Relaxed structures: C2/c LiTa3O8(010) on P63mc GaN(10-10)

1 cell of LiTa3O8(010) on 3 of GaN(10-10), with [001] along [0001]; the film is strained by +3.4% and +1.5% in the plane and −1.6% along its normal. The learned potential PET-MAD placed the film on the substrate, for up to three pairs of terminations. DFT then relaxed up to 6 Å on each side of the interface, with the rest of the substrate held and the rest of the film rigid, and the same atoms of each slab alone.

The strained slab of C2/c LiTa3O8(010) alone (8 Li, 64 O and 24 Ta atoms), relaxed in r2SCAN+rVV10:
96
Lattice="0 5.1828 0 -9.5471 0 0 0 0 35.84" pbc="T T F"
O -2.194 2.786 7.088
O -4.891 3.776 7.261
O -7.27 1.88 7.408
O -9.37 4.537 7.404
Li -3.803 0.153 7.79
Ta -8.33 0.618 8.277
Ta -1.263 3.434 8.386
Ta -5.863 2.953 8.457
O -4.992 1.306 8.914
O -0.151 1.775 8.871
O -7.016 4.601 8.919
O -2.179 5.056 8.887
O -2.217 2.469 10.01
O -7.262 1.983 10.123
O -4.967 3.918 10.079
O -9.447 4.413 10.136
Ta -1.378 0.845 10.425
Ta -5.826 0.371 10.486
Li -3.569 3.201 11.294
Ta -8.379 3.204 11.362
O -9.539 1.642 11.541
O -7.202 4.781 11.585
O -2.468 5.118 11.647
O -4.721 1.31 11.665
O -7.22 2.503 12.877
O -9.503 3.904 12.881
O -2.508 2.28 13.068
O -4.671 4.133 13.069
Ta -3.59 0.614 13.16
Li -8.367 0.618 13.3
Ta -6.031 3.246 14.122
Ta -1.151 3.166 14.123
O -4.856 1.505 14.372
O -2.32 4.908 14.369
O -0.241 1.551 14.525
O -6.937 4.862 14.526
O -6.936 2.272 15.66
O -0.242 4.143 15.661
O -2.323 2.318 15.813
O -4.856 4.096 15.814
Ta -1.148 0.576 16.062
Ta -6.029 0.655 16.063
Li -8.364 3.207 16.887
Ta -3.589 3.208 17.025
O -4.671 1.54 17.116
O -2.508 4.871 17.115
O -9.503 1.317 17.305
O -7.22 5.095 17.306
O -2.446 2.503 18.536
O -4.73 3.904 18.539
O -7.281 2.28 18.727
O -9.445 4.133 18.728
Ta -8.364 0.614 18.819
Li -3.593 0.618 18.958
Ta -5.924 3.166 19.781
Ta -1.257 3.246 19.781
O -0.082 1.505 20.031
O -7.094 4.908 20.028
O -5.014 1.551 20.184
O -2.163 4.862 20.184
O -2.163 2.272 21.318
O -5.016 4.143 21.32
O -7.096 2.318 21.472
O -0.082 4.096 21.473
Ta -5.922 0.576 21.721
Ta -1.256 0.655 21.721
Li -3.59 3.207 22.545
Ta -8.362 3.208 22.683
O -9.444 1.54 22.774
O -7.282 4.871 22.773
O -4.729 1.317 22.964
O -2.447 5.095 22.965
O -7.245 2.521 24.2
O -9.484 3.902 24.185
O -2.439 2.205 24.254
O -4.763 4.231 24.308
Ta -3.602 0.612 24.501
Li -8.34 0.611 24.591
Ta -1.063 2.975 25.349
Ta -6.143 3.418 25.413
O -4.694 1.799 25.705
O -2.461 4.618 25.694
O -0.194 1.347 25.773
O -6.992 5.043 25.848
O -2.264 2.025 26.918
O -0.227 3.909 26.928
O -6.947 2.452 26.954
O -4.907 4.354 26.973
Ta -1.101 0.367 27.378
Ta -6.047 0.821 27.452
Ta -3.57 3.189 27.617
Li -8.582 2.724 28.008
O -2.496 4.473 28.446
O -4.613 1.92 28.473
O -0.136 1.203 28.577
O -6.987 0.177 28.749
